Relaxed surfaces of C7Ta8 (P-3m1)

Miller indices refer to the conventional cell with roughly a = 3.1 Å, c = 20.5 Å. A slab's termination, or an adsorbate's site, needn't be the most stable one. Unless it was free, the lattice is the bulk crystal's, which may come from another functional.

A (0001) slab (C7Ta8), relaxed in r2SCAN:
15
Lattice="3.1462 0 0 -1.5731 2.7247 0 0 0 32.841" pbc="T T F"
Ta 1.573 0.908 7.489
C 0 0 8.63
Ta 0 1.816 9.935
C 1.573 0.908 11.255
Ta 0 0 12.575
C 0 1.816 13.831
Ta 1.573 0.908 15.115
C 0 0 16.42
Ta 0 1.816 17.726
C 1.573 0.908 19.01
Ta 0 0 20.266
C 0 1.816 21.586
Ta 1.573 0.908 22.906
C 0 0 24.21
Ta 0 1.816 25.351

A (0001) slab with C added as an adsorbate (C22Ta24), relaxed in r2SCAN with the first 36 atoms held:
46
Lattice="0 5.4493 0 -4.7193 2.7247 0 0 0 32.841" pbc="T T F"
Ta -1.573 0.908 6.239
Ta -3.146 3.633 6.239
Ta 0 3.633 6.239
C 0 0 7.38
C -1.573 2.725 7.38
C -3.146 5.449 7.38
Ta -3.146 1.816 8.685
Ta 0 1.816 8.685
Ta -1.573 4.541 8.685
C -1.573 0.908 10.005
C -3.146 3.633 10.005
C 0 3.633 10.005
Ta 0 0 11.325
Ta -1.573 2.725 11.325
Ta -3.146 5.449 11.325
C -3.146 1.816 12.581
C 0 1.816 12.581
C -1.573 4.541 12.581
Ta -1.573 0.908 13.865
Ta -3.146 3.633 13.865
Ta 0 3.633 13.865
C 0 0 15.17
C -1.573 2.725 15.17
C -3.146 5.449 15.17
Ta -3.146 1.816 16.476
Ta 0 1.816 16.476
Ta -1.573 4.541 16.476
C -1.573 0.908 17.76
C -3.146 3.633 17.76
C 0 3.633 17.76
Ta 0 0 19.016
Ta -1.573 2.725 19.016
Ta -3.146 5.449 19.016
C -3.146 1.816 20.336
C 0 1.816 20.336
C -1.573 4.541 20.336
Ta -1.573 0.908 21.606
Ta -3.146 3.633 21.64
Ta 0 3.633 21.64
C -0.016 0.009 22.95
C -1.573 2.707 22.95
C -3.131 5.459 22.95
Ta -3.057 1.765 24.154
Ta -0.09 1.765 24.152
Ta -1.573 4.645 24.152
C -1.572 0.908 25.293
